Relaxed structures: amorphous Hf45Al30Ta25 oxide

A learned potential made each cell by melting and quenching, and DFT then relaxed it at 0 K.

A cell of the glass, with its volume free (Al10Hf15O65Ta8), relaxed in r2SCAN+rVV10:
98
Lattice="10.7133 0 0 0 10.7133 0 0 0 10.7133" pbc="T T T"
O 0.051 8.068 0.243
O 6.34 3.306 0.353
O 6.648 0.591 0.647
O 1.915 6.76 0.666
Hf 2.967 5.103 0.829
O 7.931 7.648 0.977
O 8.846 10.051 1.016
O 8.645 5.006 1.189
O 5.309 8.56 1.152
O 4.621 6.083 1.251
Hf 9.036 1.309 1.414
O 2.407 3.359 1.55
Hf 6.9 9.543 1.677
Al 0.86 7.544 1.875
O 0.052 2.046 1.99
Al 6.467 3.698 2.067
O 7.709 2.429 2.44
Ta 8.231 6.377 2.393
O 1.115 9.156 2.646
O 2.683 0.687 2.676
O 6.6 5.407 2.662
Ta 1.714 2.228 2.849
O 9.935 7.518 2.834
O 1.416 6.154 2.967
O 5.341 3.123 3.207
Hf 5.077 7.052 3.176
O 7.006 7.942 3.233
O 3.708 8.387 3.224
Al 2.653 9.75 3.339
O 6.64 10.506 3.436
O 9.709 0.048 3.643
Al 10.328 9.119 3.78
O 2.541 3.501 4.149
O 8.96 5.54 4.069
Hf 6.904 1.759 4.268
Hf 0.175 6.34 4.438
O 4.519 5.623 4.562
O 8.858 2.537 4.668
O 0.744 1.829 4.79
O 0.812 8.213 4.925
O 5.015 1.517 4.964
Hf 4.45 3.582 4.978
O 8.98 8.578 5.038
Al 9.215 4.144 5.115
O 0.259 4.409 5.094
Hf 7.024 9.208 5.109
O 2.886 10.216 5.094
O 5.577 7.735 5.221
Ta 9.797 0.953 5.479
O 7.87 0.399 5.57
Al 1.495 3.218 5.636
O 6.526 3.41 5.592
O 0.04 10.152 6.244
O 2.998 2.453 6.312
Hf 4.093 0.621 6.422
Hf 1.949 8.999 6.417
Ta 4.765 6.521 6.484
O 10.396 6.607 6.538
O 3.076 7.35 6.567
O 5.607 10.062 6.564
O 8.888 4.395 6.81
O 4.231 4.658 6.897
O 6.693 5.816 6.994
Hf 9.651 8.524 7.033
Al 7.138 4.102 7.063
O 7.569 8.635 7.129
O 9.605 1.64 7.252
O 1.263 3.935 7.351
O 2.815 10.343 7.725
Ta 10.577 5.182 7.871
O 5.404 7.594 8.059
O 0.829 8.511 8.082
O 4.569 1.836 8.199
Al 7.203 7.085 8.195
Al 6.283 9.685 8.21
Hf 3.107 3.335 8.266
O 7.118 0.584 8.604
O 6.927 3.264 8.607
O 9.007 7.181 8.628
Al 8.867 0.975 8.693
O 9.403 9.97 8.763
O 1.039 6.146 8.943
O 2.053 1.869 9.162
O 9.658 4.458 9.306
O 4.963 10.309 9.329
Ta 3.144 0.372 9.553
O 3.465 7.534 9.585
O 6.949 8.636 9.611
O 6.784 5.981 9.694
Ta 1.653 7.879 9.727
O 3.451 4.572 9.764
Ta 5.944 1.589 9.899
Hf 7.856 4.34 10.087
O 8.881 1.916 10.247
Hf 9.005 8.615 10.195
Hf 5.306 7.366 10.291
O 2.115 9.737 10.35
O 4.214 1.541 10.709

A cell of the glass, with its volume free (Al10Hf15O65Ta8), relaxed in r2SCAN+rVV10:
98
Lattice="10.5575 0 0 0 10.5575 0 0 0 10.5575" pbc="T T T"
O 4.598 4.148 0.111
Hf 6.576 4.659 0.174
O 8.672 4.879 0.197
O 2.473 8.132 0.186
Hf 1.115 1.373 0.276
O 8.396 7.647 0.39
O 2.755 5.756 0.529
O 10.527 10.119 0.56
Al 6.615 8.127 0.653
O 5.908 6.495 0.799
O 10.224 2.802 0.99
Al 9.213 6.276 1.079
O 4.915 8.901 1.121
O 2.556 10.509 1.06
O 0.344 6.843 1.248
O 6.474 0.705 1.347
Hf 2.993 3.775 1.442
Hf 4.033 7.007 1.561
Hf 1.311 9.045 1.758
O 6.644 3.97 1.937
O 1.676 2.085 2.213
O 7.069 8.669 2.329
O 4.189 2.425 2.403
O 1.317 4.507 2.418
Al 5.997 10.062 2.555
Al 0.169 3.066 2.719
Al 1.187 6.195 2.712
O 2.372 7.509 2.695
O 4.028 5.157 2.766
O 8.758 6.349 2.817
O 9.99 8.979 2.898
Al 8.467 8.113 3.175
O 9.919 1.468 3.542
Hf 5.68 3.338 3.522
O 4.438 10.006 3.451
O 1.581 10.234 3.46
Hf 3.085 1.182 3.613
O 4.837 7.372 3.759
O 7.088 0.15 3.893
O 9.822 4.132 3.91
Al 10.479 10.354 3.899
O 7.521 2.87 4.076
O 0.53 6.423 4.333
Al 4.371 5.775 4.407
Ta 8.274 1.333 4.62
O 2.314 2.65 4.715
Ta 9.237 5.693 4.725
O 4.923 1.778 4.785
O 5.562 4.679 4.947
O 8.364 7.657 4.857
Ta 4.24 8.768 4.962
O 9.429 10.194 5.288
O 2.683 7.925 5.372
O 3.157 10.553 5.577
O 3.176 5.492 5.738
O 8.055 4.834 5.982
O 5.669 9.61 5.969
Hf 1.341 6.646 6.26
Hf 2.442 3.527 6.445
O 8.201 1.901 6.482
O 9.897 6.641 6.491
Hf 9.258 8.545 6.523
Hf 4.901 0.959 6.6
O 0.912 4.64 6.65
O 4.95 7.357 6.681
O 0.731 1.189 6.779
O 0.872 8.828 6.761
Ta 1.946 10.374 7.224
O 5.718 2.711 7.299
Ta 7.274 3.868 7.406
Al 3.966 6.056 7.391
O 3.238 1.835 7.501
O 7.648 8.101 7.668
Ta 5.912 8.768 7.843
O 3.818 9.78 7.84
Hf 9.577 1.442 7.935
O 3.738 4.404 7.942
O 6.307 0.166 8.041
O 9.469 9.967 8.012
O 2.428 6.72 8.122
O 8.774 3.415 8.489
O 6.52 5.131 8.5
O 1.816 10.53 9.13
O 0.266 2.295 9.211
Hf 4.334 2.87 9.165
O 4.936 8.076 9.287
O 0.043 7.822 9.354
O 8.57 0.888 9.736
O 6.478 2.741 9.73
O 0.521 4.997 9.682
Ta 1.408 6.589 9.826
O 4.666 0.878 9.866
Hf 9.198 9.255 9.884
Al 9.876 3.705 9.999
O 7.044 9.391 10
Hf 3.625 9.68 9.993
Ta 6.674 0.849 10.073
O 2.632 2.644 10.319

A cell of the glass, with its volume free (Al9Hf15O66Ta9), relaxed in r2SCAN+rVV10:
99
Lattice="10.7509 0 0 0 10.7509 0 0 0 10.7509" pbc="T T T"
O 5.483 3.75 0.012
Hf 2.078 0.127 0.116
O 8.584 1.865 0.297
Al 6.878 2.58 0.269
Hf 1.346 4.538 0.333
O 10.615 0.097 0.461
O 4.058 7.257 0.631
O 3.042 3.774 0.832
O 1.877 8.968 0.824
Hf 4.473 5.28 0.946
O 1.051 6.426 0.929
O 9.366 5.486 0.995
O 10.069 8.299 0.978
O 5.983 1.275 1.116
Al 6.613 10.382 1.101
O 3.804 10.492 1.307
Hf 9.322 3.454 1.382
Hf 4.045 1.936 1.465
O 5.882 8.778 1.481
O 1.941 1.529 1.576
O 7.397 3.481 1.775
O 6.133 5.719 1.999
O 8.112 10.295 2.04
Hf 3.646 8.656 2.067
Ta 9.927 9.988 2.079
O 0.502 4 2.163
Hf 10.153 6.84 2.434
Al 6.612 7.367 2.444
O 4.74 3.61 2.564
O 3.268 5.844 2.729
O 8.281 7.121 2.928
Al 6.373 4.117 3.023
O 0.066 0.444 3.136
O 9.524 2.577 3.147
Hf 0.885 2.278 3.319
O 4.112 1.195 3.406
O 10.554 8.658 3.44
O 5.212 7.731 3.535
O 2.597 8.631 3.717
O 2.543 3.204 3.983
Ta 3.655 4.674 4.079
O 0.547 6.434 4.208
O 7.156 3.266 4.405
O 5.512 4.969 4.467
Al 1.162 8.173 4.518
Al 8.889 3.002 4.717
Ta 3.613 0.847 5.125
O 1.667 1.054 5.152
O 0.04 3.304 5.219
O 4.534 9.972 5.285
O 8.673 4.77 5.445
Hf 5.249 8.145 5.424
Al 6.841 4.637 5.636
O 7.162 8.665 5.629
Hf 10.544 5.362 5.717
O 8.953 1.645 5.865
O 3.15 5.139 5.899
O 4.476 2.077 6.205
O 6.343 6.312 6.259
O 1.336 8.41 6.279
O 9.572 7.128 6.484
Hf 0.323 1.615 6.652
O 3.861 7.773 6.884
Ta 7.688 7.481 6.995
O 10.654 10.488 7.068
O 6.877 3.711 7.173
O 0.852 5.302 7.315
O 3.24 0.104 7.38
Hf 7.816 1.87 7.496
O 1.902 2.761 7.466
O 6.32 0.438 7.573
Ta 2.558 4.464 7.646
Hf 10.549 8.608 7.629
Ta 2.886 9.048 7.771
O 9.761 2.515 8.104
O 8.615 8.876 8.116
O 4.416 3.73 8.248
O 6.287 8.357 8.163
Hf 4.596 1.596 8.251
O 7.709 5.954 8.366
Al 7.237 9.968 8.567
O 8.556 0.49 8.861
Ta 6.194 4.431 8.961
O 1.323 8.682 9.007
O 1.006 0.893 9.205
O 6.461 2.336 9.179
O 3.886 9.083 9.334
O 2.354 5.153 9.401
O 10.235 7.045 9.436
Ta 10.033 1.451 9.738
O 5.324 5.991 9.652
O 3.655 1.34 10.036
O 7.879 4.286 10.057
Ta 8.644 6.18 10.071
Hf 5.513 8.075 10.109
O 6.547 9.93 10.159
O 10.685 3.186 10.494
O 7.44 7.353 10.737
Al 0.76 7.86 10.651

A cell of the glass, with its volume free (Al10Hf15O65Ta8), relaxed in r2SCAN+rVV10:
98
Lattice="10.5814 0 0 0 10.5814 0 0 0 10.5814" pbc="T T T"
Hf 7.442 0.786 0.046
O 5.356 6.763 0.497
Hf 3.361 6.93 0.702
Al 4.164 10.199 0.692
O 10.265 7.557 0.784
O 5.901 10.236 0.929
Al 10.369 10.499 0.889
Hf 2.482 2.032 0.989
O 8.712 9.861 1.137
Hf 10.011 2.959 1.448
O 0.504 1.315 1.675
O 8.095 1.876 1.72
Hf 6.825 6.048 1.802
O 1.316 3.72 1.87
O 3.039 0.143 1.956
O 7.321 8.059 2.007
O 6.664 4.095 2.143
Ta 9.271 8.134 2.201
O 8.823 6.064 2.328
O 3.782 5.735 2.362
O 2.753 7.978 2.361
O 0.221 9.476 2.478
O 3.608 2.58 2.631
Hf 6.492 9.763 2.832
O 9.206 3.518 3.219
O 6.037 1.143 3.315
Hf 2.751 4.314 3.273
Ta 7.18 2.801 3.36
Hf 2.012 9.607 3.354
O 4.855 9.1 3.517
O 6.027 6.566 3.667
Hf 4.06 7.201 3.887
O 8.271 9.587 3.868
O 9.845 7.505 4.039
Hf 9.692 5.339 4.086
O 5.522 3.309 4.322
O 1.103 5.02 4.257
Ta 4.242 1.85 4.434
O 2.539 0.588 4.67
O 7.837 5.051 4.825
O 2.495 8.164 4.826
O 2.881 3.121 5.005
O 3.571 5.52 4.983
O 7.713 2.19 5.322
Al 6.668 6.373 5.29
O 0.439 9.721 5.311
Ta 9.174 8.955 5.381
O 9.954 4.37 5.926
O 5.056 7.429 5.886
O 5.081 1.236 5.98
O 7.81 7.592 6.063
Al 1.381 0.505 6.166
Hf 1.402 4.137 6.16
O 6.366 9.819 6.258
O 6.166 5.167 6.517
Hf 1.504 8.076 6.539
Hf 7.937 3.972 6.646
O 10.143 7.625 6.627
O 8.771 10.413 6.557
Ta 6.924 1.057 6.745
O 1.086 2.202 6.674
Hf 4.27 5.505 6.935
O 2.371 9.866 7.012
O 2.035 6.049 7.054
Ta 5.607 8.528 7.416
O 6.342 2.652 7.609
O 8.921 2.471 7.718
O 3.651 3.754 7.66
Al 8.709 7.278 7.794
O 0.345 0.41 7.96
O 8.361 5.457 7.961
O 0.79 4.172 8.176
O 4.514 9.643 8.328
O 4.644 6.916 8.369
Al 9.218 10.462 8.376
Ta 0.084 2.362 8.539
O 7 7.722 8.52
O 7.408 0.285 8.581
O 1.565 8.008 8.617
Al 1.306 5.805 8.734
O 9.322 8.753 8.777
Hf 2.474 9.884 9.039
O 10.251 6.426 9.133
Ta 4.858 3.171 9.186
O 5.692 4.766 9.189
Al 6.129 6.453 9.497
Al 8.99 5.255 9.628
Al 0.1 8.126 9.746
O 9.473 0.954 9.958
O 1.253 2.203 9.962
O 3.459 0.781 10.108
O 6.089 2.104 10.189
O 9.592 3.733 10.211
O 2.214 5.878 10.179
O 0.856 9.686 10.339
O 7.643 5.97 10.459
O 3.489 8.782 10.504
O 3.659 3.384 10.572
